Relaxed structures: I4/m Ti5Te4(110) on Fm-3m KCl(100)

6 cells of Ti5Te4(110) on 8 of KCl(100), with [1-1-3] along [011]; the film is strained by −0.1% and −3.2% in the plane and +1.2% along its normal. The learned potential PET-MAD placed the film on the substrate, for up to three pairs of terminations. DFT then relaxed up to 6 Å on each side of the interface, with the rest of the substrate held and the rest of the film rigid, and the same atoms of each slab alone.

The interface (48 Cl, 48 K, 48 Te and 60 Ti atoms), relaxed in r2SCAN+rVV10:
204
Lattice="-8.8252 0 0 -4.4126 -17.6503 0 0 0 44.8" pbc="T T F"
Cl -8.828 -17.648 6.937
Cl -4.415 -17.648 6.937
Cl -8.828 -13.236 6.937
Cl -4.415 -13.236 6.937
Cl -8.828 -8.823 6.937
Cl -4.415 -8.823 6.937
Cl -8.828 -4.411 6.937
Cl -4.415 -4.411 6.937
K -11.033 -15.442 6.963
K -6.62 -15.442 6.963
K -11.033 -11.03 6.963
K -6.62 -11.03 6.963
K -6.62 -6.617 6.963
K -2.207 -6.617 6.963
K -6.62 -2.204 6.963
K -2.207 -2.204 6.963
K -13.23 -17.645 10.055
K -8.818 -17.645 10.055
Cl -11.029 -15.441 10.055
Cl -6.616 -15.441 10.055
K -8.818 -13.233 10.055
K -4.405 -13.233 10.055
Cl -11.029 -11.028 10.055
Cl -6.616 -11.028 10.055
K -8.818 -8.82 10.055
K -4.405 -8.82 10.055
Cl -6.616 -6.616 10.055
Cl -2.204 -6.616 10.055
K -8.818 -4.407 10.055
K -4.405 -4.407 10.055
Cl -6.616 -2.203 10.055
Cl -2.204 -2.203 10.055
K -11.031 -15.444 13.179
K -6.619 -15.444 13.179
Cl -8.825 -13.238 13.179
Cl -4.413 -13.238 13.179
K -11.031 -11.031 13.179
K -6.619 -11.031 13.179
Cl -8.825 -8.825 13.179
Cl -4.413 -8.825 13.179
K -6.619 -6.619 13.179
K -2.206 -6.619 13.179
Cl -8.825 -4.413 13.179
Cl -4.413 -4.413 13.179
K -6.619 -2.206 13.179
K -2.206 -2.206 13.179
Cl -4.413 0 13.179
Cl 0 0 13.179
Cl -11.031 -15.444 16.299
Cl -6.619 -15.444 16.299
K -8.825 -13.238 16.299
K -4.413 -13.238 16.299
Cl -11.031 -11.031 16.299
Cl -6.619 -11.031 16.299
K -8.825 -8.825 16.299
K -4.413 -8.825 16.299
Cl -6.619 -6.619 16.299
Cl -2.206 -6.619 16.299
K -8.825 -4.413 16.299
K -4.413 -4.413 16.299
Cl -6.619 -2.206 16.299
Cl -2.206 -2.206 16.299
K -4.413 0 16.299
K 0 0 16.299
K -6.654 -6.607 19.284
Cl -4.427 -17.642 19.419
K -11.037 -15.441 19.422
Cl -8.804 -13.26 19.442
K -11.03 -11.033 19.393
Cl -4.421 -8.806 19.372
K -2.23 -6.63 19.39
Cl -8.879 -4.41 19.385
Cl -4.409 -4.44 19.423
K -2.241 -2.186 19.361
Cl -8.801 -17.606 19.512
K -6.591 -15.43 19.456
Cl -4.425 -13.229 19.508
K -6.642 -11.025 19.453
Cl -8.862 -8.797 19.471
K -6.605 -2.193 19.455
Cl -6.781 -6.568 22.21
Cl -11.004 -10.807 22.409
K -4.638 -8.842 22.419
Cl -2.267 -2.271 22.356
Cl -10.979 -15.473 22.459
K -8.926 -4.409 22.459
K -8.763 -0.068 22.518
K -8.911 -13.218 22.554
Cl -6.684 -11.124 22.56
K -4.544 -4.385 22.554
Cl -6.64 -2.213 22.571
K -8.778 -8.793 22.731
K -4.222 -13.087 22.779
K -4.386 -0.04 22.811
Cl -6.156 -15.414 23.29
Cl -2.715 -6.655 23.433
Te -10.752 -12.558 25.743
Te -6.263 -6.615 25.716
Te -1.907 -0.747 25.717
Te -8.656 -15.451 25.771
Te -4.161 -9.585 25.754
Te -8.595 -3.734 25.786
Ti -5.959 -15.662 25.901
Ti -3.555 -6.902 25.923
Ti -8.094 -12.789 26.303
Ti -10.329 -9.886 26.279
Ti -5.938 -3.92 26.281
Ti -8.069 -1.089 26.281
Te -12.122 -16.005 26.435
Te -5.421 -13.059 26.482
Te -7.648 -10.101 26.511
Te -9.782 -7.207 26.523
Te -3.244 -4.221 26.462
Te -5.409 -1.269 26.53
Ti -7.977 -17.36 27.717
Ti -3.581 -11.49 27.726
Ti -5.808 -8.53 27.729
Ti -7.94 -5.637 27.733
Ti -1.422 -2.629 27.728
Ti -10.278 -14.454 27.753
Ti -5.162 -17.394 28.183
Ti -7.292 -14.556 28.184
Ti -9.537 -11.592 28.234
Ti -2.936 -8.57 28.186
Ti -5.056 -5.74 28.191
Ti -7.324 -2.748 28.232
Ti -11.135 -17.525 28.557
Ti -4.454 -14.635 28.572
Ti -6.667 -11.704 28.57
Ti -8.869 -8.737 28.606
Ti -2.262 -5.799 28.551
Ti -4.437 -2.889 28.582
Te -9.218 -15.982 29.777
Te -11.432 -13.038 29.807
Te -4.798 -10.093 29.768
Te -6.995 -7.154 29.805
Te -9.217 -4.218 29.762
Te -2.595 -1.262 29.79
Ti -6.569 -16.253 30.435
Ti -8.776 -13.311 30.435
Ti -10.982 -10.37 30.435
Ti -4.363 -7.428 30.435
Ti -6.569 -4.486 30.435
Ti -8.776 -1.545 30.435
Te -12.677 -16.484 30.599
Te -6.058 -13.543 30.599
Te -8.264 -10.601 30.599
Te -10.47 -7.659 30.599
Te -3.852 -4.717 30.599
Te -6.058 -1.776 30.599
Te -7.467 -16.957 32.961
Te -9.673 -14.015 32.961
Te -3.054 -11.073 32.961
Te -5.261 -8.132 32.961
Te -7.467 -5.19 32.961
Te -0.848 -2.248 32.961
Ti -4.752 -17.188 33.129
Ti -6.958 -14.246 33.129
Ti -9.164 -11.305 33.129
Ti -2.545 -8.363 33.129
Ti -4.752 -5.421 33.129
Ti -6.958 -2.48 33.129
Te -10.918 -17.45 33.773
Te -4.299 -14.508 33.773
Te -6.505 -11.566 33.773
Te -8.712 -8.625 33.773
Te -2.093 -5.683 33.773
Te -4.299 -2.741 33.773
Ti -9.039 -15.85 34.98
Ti -11.245 -12.908 34.98
Ti -4.627 -9.967 34.98
Ti -6.833 -7.025 34.98
Ti -9.039 -4.083 34.98
Ti -2.42 -1.141 34.98
Ti -6.188 -15.967 35.355
Ti -8.395 -13.025 35.355
Ti -10.601 -10.084 35.355
Ti -3.982 -7.142 35.355
Ti -6.188 -4.2 35.355
Ti -8.395 -1.259 35.355
Ti -12.165 -16.092 35.848
Ti -5.546 -13.15 35.848
Ti -7.752 -10.208 35.848
Ti -9.958 -7.267 35.848
Ti -3.34 -4.325 35.848
Ti -5.546 -1.383 35.848
Te -8.092 -17.437 37.07
Te -10.299 -14.495 37.07
Te -3.68 -11.554 37.07
Te -5.886 -8.612 37.07
Te -8.092 -5.67 37.07
Te -1.473 -2.728 37.07
Ti -7.611 -14.745 37.359
Ti -9.817 -11.803 37.359
Ti -3.198 -8.861 37.359
Ti -5.405 -5.92 37.359
Ti -7.611 -2.978 37.359
Ti -0.992 -0.036 37.359
Te -4.953 -15.018 37.866
Te -7.16 -12.076 37.866
Te -9.366 -9.135 37.866
Te -2.747 -6.193 37.866
Te -4.953 -3.251 37.866
Te -7.159 -0.309 37.866

The strained slab of I4/m Ti5Te4(110) alone (48 Te and 60 Ti atoms), relaxed in r2SCAN+rVV10:
108
Lattice="-8.8252 0 0 -4.4126 -17.6503 0 0 0 25.6" pbc="T T F"
Te -8.563 -15.462 6.726
Te -10.769 -12.519 6.726
Te -4.152 -9.579 6.726
Te -6.356 -6.636 6.727
Te -8.564 -3.695 6.726
Te -1.944 -0.753 6.727
Ti -5.907 -15.736 7.258
Ti -8.112 -12.796 7.255
Ti -10.321 -9.852 7.256
Ti -3.7 -6.913 7.257
Ti -5.908 -3.969 7.256
Ti -8.113 -1.029 7.256
Te -12.06 -15.998 7.5
Te -5.441 -13.056 7.501
Te -7.648 -10.114 7.5
Te -9.853 -7.172 7.501
Te -3.235 -4.231 7.5
Te -5.44 -1.289 7.501
Ti -8.014 -17.368 8.725
Ti -10.222 -14.427 8.725
Ti -3.602 -11.485 8.725
Ti -5.809 -8.544 8.725
Ti -8.014 -5.601 8.725
Ti -1.397 -2.661 8.725
Ti -5.124 -17.458 9.228
Ti -7.331 -14.513 9.228
Ti -9.537 -11.573 9.228
Ti -2.918 -8.632 9.227
Ti -5.124 -5.69 9.228
Ti -7.33 -2.748 9.227
Ti -11.094 -17.57 9.588
Ti -4.476 -14.629 9.588
Ti -6.682 -11.686 9.588
Ti -8.887 -8.746 9.588
Ti -2.27 -5.802 9.588
Ti -4.475 -2.862 9.588
Te -9.225 -15.979 10.789
Te -11.431 -13.038 10.789
Te -4.813 -10.096 10.79
Te -7.019 -7.154 10.79
Te -9.225 -4.213 10.79
Te -2.606 -1.271 10.79
Ti -6.579 -16.253 11.454
Ti -8.785 -13.311 11.454
Ti -10.991 -10.369 11.454
Ti -4.372 -7.427 11.454
Ti -6.579 -4.486 11.454
Ti -8.785 -1.544 11.454
Te -12.686 -16.483 11.619
Te -6.067 -13.542 11.619
Te -8.273 -10.6 11.619
Te -10.48 -7.658 11.619
Te -3.861 -4.717 11.619
Te -6.067 -1.775 11.619
Te -7.476 -16.956 13.981
Te -9.683 -14.014 13.981
Te -3.064 -11.073 13.981
Te -5.27 -8.131 13.981
Te -7.476 -5.189 13.981
Te -0.857 -2.247 13.981
Ti -4.761 -17.188 14.149
Ti -6.967 -14.246 14.149
Ti -9.174 -11.304 14.149
Ti -2.555 -8.362 14.149
Ti -4.761 -5.421 14.149
Ti -6.967 -2.479 14.149
Te -10.927 -17.449 14.793
Te -4.309 -14.508 14.793
Te -6.515 -11.566 14.793
Te -8.721 -8.624 14.793
Te -2.102 -5.682 14.793
Te -4.309 -2.741 14.793
Ti -9.049 -15.849 15.999
Ti -11.255 -12.908 15.999
Ti -4.636 -9.966 15.999
Ti -6.842 -7.024 15.999
Ti -9.049 -4.082 15.999
Ti -2.43 -1.141 15.999
Ti -6.198 -15.966 16.374
Ti -8.404 -13.025 16.374
Ti -10.61 -10.083 16.374
Ti -3.991 -7.141 16.374
Ti -6.198 -4.2 16.374
Ti -8.404 -1.258 16.374
Ti -12.174 -16.091 16.867
Ti -5.555 -13.149 16.867
Ti -7.761 -10.208 16.867
Ti -9.968 -7.266 16.867
Ti -3.349 -4.324 16.867
Ti -5.555 -1.382 16.867
Te -8.102 -17.436 18.089
Te -10.308 -14.495 18.089
Te -3.689 -11.553 18.089
Te -5.895 -8.611 18.089
Te -8.102 -5.67 18.089
Te -1.483 -2.728 18.089
Ti -7.62 -14.744 18.378
Ti -9.827 -11.802 18.378
Ti -3.208 -8.861 18.378
Ti -5.414 -5.919 18.378
Ti -7.62 -2.977 18.378
Ti -1.001 -0.035 18.378
Te -4.963 -15.017 18.886
Te -7.169 -12.076 18.886
Te -9.375 -9.134 18.886
Te -2.756 -6.192 18.886
Te -4.963 -3.25 18.886
Te -7.169 -0.309 18.886
